Relaxed structures: P-6m2 LiPd(0001) on P63/mmc Ru(0001)

1 cell of LiPd(0001) on 1 of Ru(0001), with [2-1-10] along [11-20]; the film is strained by −2.2% and −2.2% in the plane and +1.0% along its normal. The learned potential PET-MAD placed the film on the substrate, for up to three pairs of terminations. DFT then relaxed up to 6 Å on each side of the interface, with the rest of the substrate held and the rest of the film rigid, and the same atoms of each slab alone.

The interface (3 Li, 3 Pd and 6 Ru atoms), relaxed in r2SCAN+rVV10:
12
Lattice="2.6992 0 0 -1.3496 2.3375 0 0 0 38.4" pbc="T T F"
Ru 0.001 1.557 7.7
Ru 1.35 0.779 9.752
Ru -0.001 1.557 11.903
Ru 1.338 0.786 14.037
Ru 0.001 1.558 16.167
Ru 1.352 0.779 18.204
Pd 0.004 1.56 20.486
Li 1.351 0.784 22.594
Pd 0.008 1.566 24.69
Li 1.352 0.791 26.75
Pd 0.007 1.564 28.819
Li 1.358 0.785 30.763

The strained slab of P-6m2 LiPd(0001) alone (3 Li and 3 Pd atoms), relaxed in r2SCAN+rVV10:
6
Lattice="2.6992 0 0 -1.3496 2.3375 0 0 0 24" pbc="T T F"
Pd 0.011 1.574 6.876
Li 1.356 0.795 8.877
Pd 0.016 1.57 11.019
Li 1.36 0.795 13.063
Pd 0.015 1.567 15.132
Li 1.366 0.788 17.077

The interface (3 Li, 3 Pd and 6 Ru atoms), relaxed in r2SCAN+rVV10:
12
Lattice="2.6992 0 0 -1.3496 2.3375 0 0 0 38.4" pbc="T T F"
Ru 0.001 1.557 7.672
Ru 1.35 0.779 9.725
Ru -0.001 1.557 11.876
Ru 1.338 0.783 14.013
Ru -0.009 1.559 16.125
Ru 1.344 0.778 18.195
Li -0.008 1.547 20.478
Pd 1.337 2.313 22.587
Li -0.028 1.537 24.662
Pd 1.323 2.306 26.732
Li -0.021 1.515 28.835
Pd 1.328 2.299 30.832

The strained slab of P-6m2 LiPd(0001) alone (3 Li and 3 Pd atoms), relaxed in r2SCAN+rVV10:
6
Lattice="2.6992 0 0 -1.3496 2.3375 0 0 0 24" pbc="T T F"
Li -0.063 1.523 6.823
Pd 1.291 2.301 8.821
Li -0.06 1.523 10.946
Pd 1.296 2.301 12.979
Li -0.047 1.511 15.083
Pd 1.302 2.294 17.08
